Relaxed structures: Fm-3m Au(111) on I41/amd GdVO4(110)

13 cells of Au(111) on 3 of GdVO4(110), with [13-4] along [1-10]; the film is strained by +4.4% and −3.4% in the plane and −0.7% along its normal. The learned potential PET-MAD placed the film on the substrate, for up to three pairs of terminations. DFT then relaxed up to 6 Å on each side of the interface, with the rest of the substrate held and the rest of the film rigid, and the same atoms of each slab alone.

The interface (Au65Gd24O96V24), relaxed in r2SCAN+rVV10:
209
Lattice="-8.5894 5.3591 0 -0.7208 -10.7182 0 0 0 44.8" pbc="T T F"
O -2.048 -9.49 6.784
O -2.007 -6.587 6.777
O -4.67 -4.131 6.784
O -4.63 -1.228 6.777
O -7.293 1.228 6.784
O -7.253 4.131 6.777
V -2.033 -8.037 7.647
V -4.656 -2.678 7.647
V -7.279 2.681 7.647
Gd -6.33 -5.358 7.875
Gd -0.363 -5.358 7.875
Gd -2.986 0.001 7.875
O -3.47 -8.411 8.594
O -0.602 -7.664 8.604
O -6.093 -3.052 8.594
O -3.225 -2.304 8.604
O -8.716 2.307 8.594
O -5.848 3.055 8.604
O -4.73 -5.779 9.349
O -7.93 -4.934 9.344
O -1.963 -4.934 9.344
O -7.352 -0.42 9.349
O -1.386 -0.42 9.349
O -4.586 0.425 9.344
Gd -7.638 -2.679 10.207
Gd -1.672 -2.679 10.207
Gd -4.295 2.68 10.207
V -3.344 -5.358 10.26
V -5.967 0.001 10.26
V 0 0.001 10.26
O -0.917 -9.306 11.181
O -3.143 -6.774 11.175
O -3.54 -3.947 11.181
O -5.766 -1.415 11.175
O -6.163 1.412 11.181
O -8.389 3.944 11.175
O -6.133 -6.782 11.808
O -6.519 -3.937 11.806
O -0.553 -3.937 11.806
O -8.755 -1.423 11.808
O -2.789 -1.423 11.808
O -3.176 1.422 11.806
Gd -2.032 -8.039 12.733
V -6.327 -5.359 12.733
V -0.36 -5.359 12.733
Gd -4.655 -2.68 12.733
V -2.983 0 12.733
Gd -7.278 2.68 12.733
O -7.694 -5.793 13.664
O -1.728 -5.793 13.664
O -4.96 -4.925 13.664
O -4.351 -0.434 13.664
O -7.582 0.434 13.664
O -1.616 0.434 13.664
O -3.648 -7.605 14.334
O -9.006 -3.113 14.334
O -3.039 -3.113 14.334
O -6.271 -2.246 14.334
O -0.304 -2.246 14.334
O -5.662 2.246 14.334
Gd -3.344 -5.359 15.265
V -7.638 -2.68 15.265
V -1.672 -2.68 15.265
Gd -5.966 0 15.265
Gd 0 0 15.265
V -4.295 2.68 15.265
O -5.227 -6.62 16.195
O -7.427 -4.099 16.195
O -1.46 -4.099 16.195
O -7.85 -1.261 16.195
O -1.883 -1.261 16.195
O -4.083 1.261 16.195
O -1.821 -9.458 16.865
O -2.244 -6.62 16.865
O -4.444 -4.098 16.865
O -4.867 -1.261 16.865
O -7.066 1.261 16.865
O -7.489 4.099 16.865
V -2.032 -8.039 17.796
Gd -6.327 -5.359 17.796
Gd -0.36 -5.359 17.796
V -4.655 -2.68 17.796
Gd -2.983 0 17.796
V -7.278 2.68 17.796
O -3.4 -8.473 18.726
O -0.665 -7.605 18.726
O -6.023 -3.113 18.726
O -3.288 -2.246 18.726
O -8.646 2.246 18.726
O -5.911 3.113 18.726
O -4.711 -5.793 19.396
O -7.943 -4.925 19.396
O -1.976 -4.925 19.396
O -7.334 -0.434 19.396
O -1.367 -0.434 19.396
O -4.599 0.434 19.396
V -3.344 -5.359 20.327
Gd -7.638 -2.68 20.327
Gd -1.672 -2.68 20.327
V -5.966 0 20.327
V 0 0 20.327
Gd -4.295 2.68 20.327
O -0.927 -9.303 21.255
O -3.136 -6.775 21.252
O -3.546 -3.943 21.255
O -5.761 -1.415 21.255
O -6.171 1.416 21.253
O -8.384 3.942 21.252
O -6.106 -6.771 21.936
O -6.538 -3.952 21.933
O -0.562 -3.954 21.941
O -2.776 -1.407 21.943
O -8.733 -1.415 21.954
O -3.201 1.415 21.95
Gd -2.033 -8.036 22.865
V -6.322 -5.36 22.861
V -0.36 -5.362 22.881
Gd -4.65 -2.674 22.86
V -2.983 0.003 22.877
Gd -7.277 2.671 22.858
O -7.699 -5.803 23.775
O -1.742 -5.783 23.793
O -4.951 -4.92 23.783
O -4.345 -0.423 23.816
O -7.587 0.42 23.822
O -1.605 0.433 23.791
O -3.589 -7.574 24.484
O -9.063 -3.133 24.483
O -3.102 -3.108 24.5
O -6.216 -2.219 24.457
O -0.26 -2.239 24.467
O -5.714 2.205 24.46
Gd -9.295 -5.365 25.323
Gd -3.354 -5.35 25.343
V -5.028 -8.021 25.351
V -7.62 -2.708 25.354
V -1.67 -2.674 25.38
Gd -5.963 -0.005 25.375
O -5.222 -6.586 26.213
O -7.445 -4.157 26.204
O -1.518 -4.114 26.253
O -7.759 -1.312 26.306
O -1.782 -1.229 26.274
O -4.148 1.296 26.296
Au -1.78 -8.149 28.518
Au -3.598 -6.045 28.536
Au -4.823 -1.16 28.492
Au -6.63 0.935 28.5
Au -6.496 -6.842 28.597
Au -0.888 -5.153 28.613
Au -8.518 -4.875 28.553
Au -5.61 -4.03 28.559
Au -2.932 -3.18 28.629
Au -1.926 -0.36 28.593
Au -3.824 1.756 28.648
Au -8.468 2.994 28.583
Au -7.579 -1.914 28.675
Au -1.543 -9.791 30.935
Au -3.462 -7.726 30.938
Au -0.659 -6.902 30.947
Au -5.367 -5.661 30.94
Au -7.318 -3.616 30.926
Au -1.673 -1.986 30.934
Au -3.608 0.066 30.934
Au -5.529 2.165 30.944
Au -2.569 -4.835 30.975
Au -4.524 -2.766 30.971
Au -6.415 -0.692 30.96
Au -8.333 1.343 30.952
Au -7.446 4.249 30.97
Au -5.15 -7.309 33.289
Au -2.341 -6.484 33.289
Au -7.077 -5.248 33.289
Au -4.267 -4.423 33.289
Au -1.458 -3.599 33.289
Au -9.003 -3.187 33.289
Au -6.194 -2.362 33.289
Au -3.385 -1.537 33.289
Au -0.576 -0.713 33.289
Au -8.121 -0.301 33.289
Au -5.312 0.524 33.289
Au -2.502 1.348 33.289
Au -7.238 2.585 33.289
Au -2.049 -8.148 35.644
Au -6.785 -6.912 35.644
Au -3.976 -6.087 35.644
Au -1.166 -5.263 35.644
Au -8.712 -4.851 35.644
Au -5.902 -4.026 35.644
Au -3.093 -3.201 35.644
Au -0.284 -2.377 35.644
Au -7.829 -1.965 35.644
Au -5.02 -1.14 35.644
Au -2.211 -0.316 35.644
Au -6.947 0.921 35.644
Au -4.137 1.745 35.644
Au -1.759 -9.822 38.052
Au -3.686 -7.76 38.052
Au -0.877 -6.936 38.052
Au -5.612 -5.699 38.052
Au -2.803 -4.875 38.052
Au -7.539 -3.638 38.052
Au -4.73 -2.813 38.052
Au -1.921 -1.989 38.052
Au -6.657 -0.752 38.052
Au -3.847 0.072 38.052
Au -8.583 1.309 38.052
Au -5.774 2.133 38.052
Au -7.701 4.195 38.052

The strained slab of Fm-3m Au(111) alone (Au65), relaxed in r2SCAN+rVV10:
65
Lattice="-8.5894 5.3591 0 -0.7208 -10.7182 0 0 0 23.04" pbc="T T F"
Au -1.728 -8.133 6.797
Au -6.463 -6.896 6.797
Au -3.655 -6.072 6.797
Au -0.846 -5.248 6.797
Au -8.389 -4.835 6.797
Au -5.581 -4.01 6.798
Au -2.772 -3.186 6.798
Au -7.508 -1.949 6.797
Au -4.699 -1.125 6.799
Au -1.889 -0.298 6.798
Au -6.627 0.937 6.798
Au -3.817 1.761 6.798
Au -8.552 2.999 6.798
Au -1.465 -9.796 9.18
Au -3.392 -7.735 9.179
Au -0.583 -6.911 9.179
Au -5.319 -5.675 9.179
Au -2.51 -4.85 9.179
Au -7.246 -3.614 9.179
Au -4.437 -2.789 9.18
Au -1.628 -1.964 9.179
Au -6.363 -0.727 9.18
Au -3.554 0.098 9.179
Au -8.29 1.334 9.179
Au -5.481 2.158 9.179
Au -7.408 4.219 9.179
Au -5.061 -7.329 11.518
Au -2.252 -6.504 11.518
Au -6.988 -5.268 11.518
Au -4.178 -4.443 11.518
Au -1.369 -3.619 11.518
Au -8.914 -3.207 11.518
Au -6.105 -2.382 11.518
Au -3.296 -1.558 11.518
Au -0.487 -0.733 11.518
Au -8.032 -0.321 11.518
Au -5.223 0.504 11.518
Au -2.413 1.328 11.518
Au -7.149 2.565 11.518
Au -1.96 -8.168 13.873
Au -6.696 -6.932 13.873
Au -3.887 -6.107 13.873
Au -1.077 -5.283 13.873
Au -8.623 -4.871 13.873
Au -5.813 -4.046 13.873
Au -3.004 -3.222 13.873
Au -0.195 -2.397 13.873
Au -7.74 -1.985 13.873
Au -4.931 -1.16 13.873
Au -2.122 -0.336 13.873
Au -6.858 0.901 13.873
Au -4.048 1.725 13.873
Au -1.67 -9.842 16.281
Au -3.597 -7.78 16.281
Au -0.788 -6.956 16.281
Au -5.524 -5.719 16.281
Au -2.714 -4.895 16.281
Au -7.45 -3.658 16.281
Au -4.641 -2.834 16.281
Au -1.832 -2.009 16.281
Au -6.568 -0.772 16.281
Au -3.759 0.052 16.281
Au -8.494 1.289 16.281
Au -5.685 2.113 16.281
Au -7.612 4.175 16.281
